Relaxed structures from a DFT study of these cases:
- bulk polar (Pca21) Hf0.5Zr0.5O2; ordered alloy, stress-free
- bulk bcc Cr; stress-free
- a shorted capacitor of polar (Pca21) Hf0.5Zr0.5O2 (111) between Cr(111) electrodes; 6 cation planes thick, ordered alloy, bcc Cr strained to fit the film, abrupt single-domain model

They can include metastable forms, forms that only their symmetry keeps from distorting, and reference structures, such as a clean host or a free molecule. Many lattices were held, and may come from another functional. Learned potentials proposed many of the starting structures, and made any amorphous part.

A periodic stack of film and electrode (30 Cr, 12 Hf, 48 O and 12 Zr atoms), relaxed in r2SCAN+rVV10 with its third lattice vector free:
102
Lattice="-3.4862 6.227 0 -7.2698 0 0 0.0654 2.3847 26.2443" pbc="T T T"
Zr -3.968 0.036 0.044
Zr -5.186 3.149 0.005
Hf -8.9 3.22 0.109
O -3.399 1.979 0.511
O -7.023 3.087 0.935
O -9.082 5.31 0.927
O -0.697 0.43 1.665
O -4.607 3.746 1.984
O -6.863 6.225 2.135
O -1.879 3.197 2.261
O -5.505 1.187 2.702
Hf -3.55 2.044 2.784
Zr -7.311 2.107 2.889
Zr -8.704 5.263 3.004
Hf -5.195 5.354 3.092
O -6.96 4.107 3.512
O -1.765 1.21 3.814
O -3.252 5.131 3.884
O -4.125 2.528 4.648
O -8.099 5.856 4.954
O -6.849 2.113 5.058
O -5.378 5.33 5.217
O -1.719 3.305 5.66
Hf -7.043 4.143 5.739
Zr -3.533 4.219 5.848
Zr -1.431 1.172 5.936
Hf -5.189 1.25 6.039
O -3.182 6.231 6.452
O -3.243 1.027 6.837
O -5.261 3.332 6.76
O -7.618 4.65 7.607
O -0.819 1.761 7.886
O -3.065 4.232 8.001
O -5.375 1.22 8.163
O -5.205 5.429 8.591
Hf -3.262 6.264 8.68
Zr -7.019 6.336 8.801
Zr -4.917 3.295 8.878
Hf -8.676 3.374 8.99
O -3.177 2.123 9.402
O -8.755 5.449 9.723
O -6.726 3.151 9.791
O -3.855 6.796 10.539
O -4.283 3.912 10.785
O -6.543 6.341 10.95
O -1.579 3.346 11.117
O -5.208 1.31 11.498
Hf -3.269 2.163 11.609
Zr -7.016 2.223 11.727
Zr -8.387 5.418 11.842
Hf -4.862 5.49 11.94
O -6.615 4.243 12.361
O -1.503 1.356 12.671
O -2.925 5.314 12.712
O -4.033 2.806 13.357
O -7.68 6.111 13.775
O -6.527 2.191 13.916
O -5.018 5.487 14.106
O -1.323 3.573 14.3
Hf -6.726 4.34 14.517
Zr -3.222 4.177 14.648
Zr -4.462 7.515 14.749
Hf -4.896 1.371 14.963
O -2.76 6.208 15.232
O -2.901 1.844 15.352
O -5.04 3.467 15.769
Cr -2.642 5.905 17.07
Cr -2.731 1.567 17.161
Cr -6.48 3.594 17.158
Cr -4.031 3.71 17.658
Cr -7.562 5.716 17.688
Cr -0.41 1.626 17.777
Cr -1.619 3.692 18.436
Cr -5.15 5.743 18.414
Cr -8.681 7.783 18.472
Cr -6.402 3.643 19.277
Cr -2.727 5.732 19.279
Cr -6.336 7.823 19.333
Cr -3.983 3.667 20.054
Cr -7.571 5.72 20.065
Cr -3.878 7.807 20.084
Cr -5.168 5.711 20.77
Cr -1.592 3.617 20.866
Cr -8.751 7.829 20.872
Cr -6.428 3.645 21.649
Cr -2.728 5.723 21.62
Cr -6.299 7.821 21.69
Cr -7.685 5.69 22.336
Cr -3.969 3.569 22.506
Cr -3.854 7.872 22.513
Cr -5.295 5.649 23.042
Cr -8.637 7.839 23.209
Cr -1.552 3.653 23.286
Cr -3.237 6.103 23.749
Cr -6.458 3.85 23.893
Cr -6.28 7.453 23.948
O -7.97 7.094 24.978
O -8.161 3.999 25.161
O -3.288 6.522 25.594
O -5.65 3.561 25.72
O -5.552 7.695 25.897
Hf -3.556 8.502 26.067
